Relaxed structures: P-31c Ti6O(10-10) on P4/mmm K2PdCl4(001)

2 cells of Ti6O(10-10) on 2 of K2PdCl4(001), with [1-210] along [110]; the film is strained by +5.0% and −2.8% in the plane and −0.4% along its normal. The learned potential PET-MAD placed the film on the substrate, for up to three pairs of terminations. DFT then relaxed up to 6 Å on each side of the interface, with the rest of the substrate held and the rest of the film rigid, and the same atoms of each slab alone.

The interface (40 Cl, 20 K, 12 O, 10 Pd and 72 Ti atoms), relaxed in r2SCAN+rVV10:
154
Lattice="7.0043 7.0043 0 -7.0043 7.0043 0 0 0 46.08" pbc="T T F"
K 0.012 3.504 6.914
K 0.012 10.508 6.914
Cl -5.363 5.364 8.625
Cl -1.645 5.363 8.612
Cl 1.641 5.364 8.625
Cl 5.36 5.363 8.612
Cl -5.365 8.639 8.618
Cl -1.647 8.635 8.597
Cl 1.639 8.639 8.618
Cl 5.358 8.635 8.597
Pd -0.002 7.001 8.654
Pd 7.002 7.001 8.654
K -3.5 7.006 10.578
K 3.504 7.006 10.578
K -0.003 3.503 10.684
K -0.003 10.508 10.684
Pd 0 0 12.651
Cl -1.637 1.637 12.651
Cl 1.637 1.637 12.651
Cl -5.367 5.367 12.651
Cl -1.637 5.367 12.651
Cl 1.637 5.367 12.651
Cl 5.367 5.367 12.651
Pd 0 7.004 12.651
Cl -1.637 8.641 12.651
Cl 1.637 8.641 12.651
K 0 3.502 14.656
K -3.502 7.004 14.656
K 3.502 7.004 14.656
K 0 10.506 14.656
Pd 0 0 16.662
Cl -1.637 1.637 16.662
Cl 1.637 1.637 16.662
Cl -5.367 5.367 16.662
Cl -1.637 5.367 16.662
Cl 1.637 5.367 16.662
Cl 5.367 5.367 16.662
Pd 0 7.004 16.662
Cl -1.637 8.641 16.662
Cl 1.637 8.641 16.662
K 0 3.502 18.667
K -3.502 7.004 18.667
K 3.502 7.004 18.667
K 0 10.506 18.667
Pd 0 0 20.673
Cl -1.637 1.637 20.673
Cl 1.637 1.637 20.673
Cl -5.367 5.367 20.673
Cl -1.637 5.367 20.673
Cl 1.637 5.367 20.673
Cl 5.367 5.367 20.673
Pd 0 7.004 20.673
Cl -1.637 8.641 20.673
Cl 1.637 8.641 20.673
K -3.5 7.142 22.275
K -0.245 3.102 22.619
K 3.776 7.353 22.62
K -0.135 10.42 22.653
K 2.241 4.844 23.726
Cl -5.477 8.044 24.533
Cl 5.107 5.157 24.783
Cl -1.685 8.42 24.895
Cl -0.671 4.799 25.009
K -3.359 5.955 25.04
Cl 2.019 7.783 24.996
Cl 5.159 8.783 25.039
Cl 1.483 11.086 25.111
Pd 6.726 6.816 26.052
Cl 2.769 3.376 26.257
Pd 0.236 6.737 26.329
Ti -5.464 8.478 27.108
Ti -1.616 8.229 27.345
Ti 1.482 11.829 27.334
Ti -1.609 12.086 27.282
Ti 2.05 8.427 27.434
Ti 5.14 8.46 27.423
Ti -1.328 4.948 27.501
Ti 1.59 4.921 27.607
O -5.065 6.678 27.75
O -1.693 10.163 27.683
Ti -3.428 6.453 28.777
Ti -6.885 6.954 28.846
O 3.583 8.467 28.808
Ti -0.004 10.008 28.834
Ti -3.355 10.368 28.827
Ti -3.316 3.585 28.919
Ti -0.055 2.799 29.013
O 0.083 4.917 28.962
Ti 3.456 6.338 29.007
Ti 0.289 7.071 29.063
Ti 5.047 8.192 30.323
Ti 2.125 8.742 30.329
Ti 1.591 4.669 30.39
Ti -1.415 5.25 30.367
Ti -4.904 8.716 30.443
Ti -1.893 8.204 30.464
Ti 1.603 11.699 30.463
Ti -1.41 12.216 30.452
Ti -3.603 6.373 31.832
Ti -6.727 7.049 31.795
Ti -0.088 9.868 31.825
Ti -3.208 10.554 31.804
Ti -0.119 2.886 31.917
Ti -3.173 3.515 31.894
Ti 3.38 6.414 31.906
Ti 0.318 7.02 31.92
O -3.409 8.46 31.867
O 0.096 11.965 31.871
O -1.652 3.21 33.323
Ti 1.607 4.642 33.328
Ti -1.408 5.28 33.328
O 1.85 6.712 33.323
Ti -1.923 8.137 33.305
Ti 5.11 8.144 33.328
Ti -4.881 8.788 33.308
Ti 2.094 8.782 33.328
Ti 1.579 11.639 33.305
Ti -1.379 12.29 33.308
Ti -0.141 2.908 34.752
Ti -3.162 3.511 34.756
Ti -3.648 6.378 34.817
Ti 3.362 6.41 34.752
Ti -6.664 7.046 34.817
Ti 0.34 7.013 34.756
Ti -0.146 9.881 34.817
Ti -3.162 10.548 34.817
O -5.156 6.71 36.239
O -1.654 10.212 36.239
Ti 1.581 4.657 36.302
Ti -1.389 5.255 36.3
Ti -1.892 8.165 36.262
Ti 5.083 8.159 36.302
Ti -4.921 8.754 36.264
Ti 2.113 8.758 36.3
Ti 1.61 11.668 36.262
Ti -1.419 12.256 36.264
Ti -0.115 2.867 37.654
Ti -3.206 3.544 37.658
Ti -3.673 6.444 37.71
Ti 3.387 6.369 37.654
Ti -6.639 6.971 37.718
Ti 0.296 7.046 37.658
Ti -0.171 9.947 37.71
Ti -3.137 10.473 37.718
O 0.094 4.956 37.84
O 3.596 8.458 37.84
Ti 1.74 4.843 39.078
Ti -1.551 5.065 39.081
Ti -1.732 8.232 39.127
Ti 5.242 8.345 39.078
Ti 1.951 8.567 39.081
Ti -5.078 8.699 39.119
Ti 1.771 11.735 39.127
Ti -1.575 12.201 39.119

The strained slab of P-31c Ti6O(10-10) alone (12 O and 72 Ti atoms), relaxed in r2SCAN+rVV10:
84
Lattice="7.0043 7.0043 0 -7.0043 7.0043 0 0 0 25.6" pbc="T T F"
Ti 1.85 2.117 6.972
Ti -4.989 5.232 6.97
Ti 5.368 5.616 6.972
O -5.06 7.177 7.007
Ti -1.472 8.732 6.97
O -1.567 10.675 7.007
Ti -1.712 1.839 7.079
Ti 1.787 5.341 7.078
Ti -1.41 5.508 7.078
Ti 2.089 9.01 7.079
Ti 0.287 0.297 8.268
Ti 3.786 3.799 8.266
Ti -3.408 7.05 8.265
Ti 0.091 10.552 8.268
O 0.189 5.425 8.355
O 3.691 8.927 8.352
Ti -0.067 3.328 8.53
Ti -3.061 4.021 8.525
Ti 3.439 6.828 8.525
Ti 0.444 7.522 8.53
Ti 1.676 5.1 9.84
Ti -1.298 5.748 9.841
Ti 5.176 8.603 9.84
Ti 2.206 9.25 9.841
Ti -1.791 8.692 9.919
Ti -4.838 9.161 9.921
Ti 1.711 12.194 9.919
Ti -1.335 12.663 9.921
Ti 0.374 0.504 11.304
Ti 3.876 4.006 11.303
Ti -3.5 6.841 11.301
O -3.314 8.926 11.341
Ti 0.002 10.343 11.301
O 0.188 12.428 11.34
Ti -0.046 3.361 11.388
Ti -3.079 3.985 11.388
Ti 3.455 6.862 11.386
Ti 0.422 7.487 11.389
Ti 2.211 2.246 12.793
O -1.563 3.672 12.808
Ti 1.696 5.104 12.812
Ti -1.32 5.742 12.813
Ti 5.714 5.748 12.793
O 1.939 7.175 12.808
Ti -1.835 8.6 12.79
Ti 5.198 8.607 12.812
Ti 2.182 9.244 12.813
Ti 1.667 12.102 12.79
Ti -0.052 3.37 14.236
Ti -3.074 3.973 14.241
Ti 3.45 6.872 14.236
Ti 0.428 7.475 14.241
Ti 0.429 0.504 14.302
Ti 3.931 4.006 14.302
Ti -3.559 6.841 14.302
Ti -0.057 10.343 14.302
Ti 2.171 2.212 15.749
Ti 5.673 5.714 15.749
O -5.067 7.172 15.724
Ti -1.804 8.628 15.747
O -1.565 10.675 15.724
Ti 1.698 12.13 15.747
Ti 1.669 5.119 15.787
Ti -1.3 5.718 15.785
Ti 5.171 8.621 15.787
Ti 2.202 9.22 15.785
Ti -0.026 3.329 17.139
Ti -3.118 4.007 17.143
Ti 3.476 6.832 17.139
Ti 0.384 7.509 17.143
Ti -3.584 6.907 17.195
Ti -6.55 7.434 17.203
Ti -0.082 10.409 17.195
Ti -3.048 10.936 17.203
O 0.183 5.418 17.325
O 3.685 8.92 17.325
Ti -1.673 1.803 18.563
Ti 2.015 2.157 18.604
Ti -5.145 5.193 18.612
Ti 1.829 5.305 18.563
Ti -1.462 5.528 18.566
Ti 5.517 5.659 18.604
Ti -1.643 8.695 18.612
Ti 2.04 9.03 18.566
